Relaxed crystal structures

Tl2Te3 (Cc), relaxed in r2SCAN:
{"group": "Cc", "cell": {"a": 12.118, "b": 6.849, "c": 10.435, "beta": 122.34}, "sites": [["Tl", "4a", 0, -0.0004, 0], ["Tl", "4a", 0.0755, 0.4153, 0.7516], ["Te", "4a", 0.2734, 0.2372, 0.5307], ["Te", "4a", 0.2895, 0.3555, 0.143], ["Te", "4a", 0.3288, 0.049, 0.7991]]}

Tl3SiTe3 (R-3), relaxed in r2SCAN:
{"group": "R-3", "cell": {"a": 14.498, "c": 8.096}, "sites": [["Tl", "18f", 0.2195, 0.2888, 0.1305], ["Si", "6c", 0, 0, 0.1462], ["Te", "18f", 0.1791, 0.0322, 0.2414]]}

TlAlTe2 (C2), no spin, relaxed in r2SCAN:
{"group": "C2", "cell": {"a": 11.876, "b": 11.769, "c": 8.542, "beta": 106.95}, "sites": [["Tl", "4c", 0.2761, 0.28, 0.2628], ["Tl", "4c", 0.5282, 0.0421, 0.2724], ["Al", "4c", 0.1593, 0.9449, 0.1486], ["Al", "4c", 0.9207, 0.1941, 0.1978], ["Te", "4c", 0.2539, 0.0636, -0.0427], ["Te", "2a", 0, 0.3271, 0], ["Te", "2a", 0, 0.7986, 0], ["Te", "4c", 0.1042, 0.0766, 0.3608], ["Te", "4c", 0.3379, 0.8464, 0.3636]]}

Tl2SiTe3 (P-1), relaxed in r2SCAN:
{"group": "P-1", "cell": {"a": 6.873, "b": 7.006, "c": 9.908, "alpha": 113.99, "beta": 76, "gamma": 100.04}, "sites": [["Tl", "2i", 0.2314, 0.8624, 1.0265], ["Tl", "2i", 0.3404, 0.4522, 0.3029], ["Si", "2i", 0.6632, 0.0096, 0.3378], ["Te", "2i", 0.2454, 0.2838, -0.094], ["Te", "2i", 0.2761, 1.0001, 0.4182], ["Te", "2i", 0.8114, 0.3517, 0.3236]]}

Tl3AlTe3 (P-1), relaxed in r2SCAN:
{"group": "P-1", "cell": {"a": 9.069, "b": 8.516, "c": 10.017, "alpha": 105.16, "beta": 101.9, "gamma": 129.92}, "sites": [["Tl", "2i", 0.2537, 0.2544, 0.7938], ["Tl", "2i", 0.365, 1.1141, 0.4302], ["Tl", "2i", 0.8707, 0.4261, 0.2015], ["Al", "2i", 0.1407, 0.2711, 0.1651], ["Te", "2i", 0.2835, 0.0949, 0.072], ["Te", "2i", 0.3415, 0.6699, 0.1722], ["Te", "2i", 0.1552, 0.3367, 0.4405]]}

Tl3GeTe3 (R-3), relaxed in r2SCAN:
{"group": "R-3", "cell": {"a": 14.064, "c": 8.65}, "sites": [["Tl", "18f", 0.2584, 0.3728, 0.0428], ["Ge", "6c", 0, 0, 0.1426], ["Te", "18f", 0.1612, -0.0284, 0.2291]]}
